Relaxed crystal structures

Ba4Hf3S10 (I4/mmm), relaxed in r2SCAN:
{"group": "I4/mmm", "cell": {"a": 4.983, "c": 35.615}, "sites": [["Ba", "4e", 0, 0, 0.2999], ["Ba", "4e", 0, 0, 0.4323], ["Hf", "2a", 0, 0, 0], ["Hf", "4e", 0, 0, 0.1424], ["S", "4c", 0, 0.5, 0], ["S", "4e", 0, 0, 0.0702], ["S", "4e", 0, 0, 0.2123], ["S", "8g", 0, 0.5, 0.139]]}

HfOS (R-3m), relaxed in r2SCAN:
{"group": "R-3m", "cell": {"a": 3.595, "c": 27.54}, "sites": [["Hf", "6c", 0, 0, 0.1141], ["O", "6c", 0, 0, 0.1928], ["S", "6c", 0, 0, 0.3937]]}

HfTeS (P3m1), relaxed in r2SCAN:
{"group": "P3m1", "cell": {"a": 3.823, "c": 6.646}, "sites": [["Hf", "1a", 0, 0, 0], ["S", "1b", "1/3", "2/3", 0.1924], ["Te", "1c", "2/3", "1/3", 0.7192]]}

HfSeS (P3m1), relaxed in LDA:
{"group": "P3m1", "cell": {"a": 3.612, "c": 5.847}, "sites": [["Hf", "1a", 0, 0, 0], ["S", "1b", "1/3", "2/3", 0.2383], ["Se", "1c", "2/3", "1/3", 0.7234]]}

Hf2SeS3 (P3m1), relaxed in LDA:
{"group": "P3m1", "cell": {"a": 3.583, "c": 11.53}, "sites": [["Hf", "1a", 0, 0, 0], ["Hf", "1a", 0, 0, 0.489], ["S", "1b", "1/3", "2/3", 0.122], ["S", "1c", "2/3", "1/3", 0.3647], ["S", "1b", "1/3", "2/3", 0.6135], ["Se", "1c", "2/3", "1/3", 0.8587]]}

HfSeS (R3m), relaxed in LDA:
{"group": "R3m", "cell": {"a": 3.62, "c": 18.101}, "sites": [["Hf", "3a", 0, 0, 0], ["S", "3a", 0, 0, 0.2569], ["Se", "3a", 0, 0, 0.7559]]}

PbHfS3 (Pnma), relaxed in LDA:
{"group": "Pnma", "cell": {"a": 8.792, "b": 3.684, "c": 13.627}, "sites": [["Hf", "4c", 0.1667, 0.25, 0.0504], ["Pb", "4c", 0.4918, 0.75, 0.1747], ["S", "4c", 0.9871, 0.75, 0.1067], ["S", "4c", 0.3347, 0.75, -0.0114], ["S", "4c", 0.2724, 0.25, 0.2178]]}
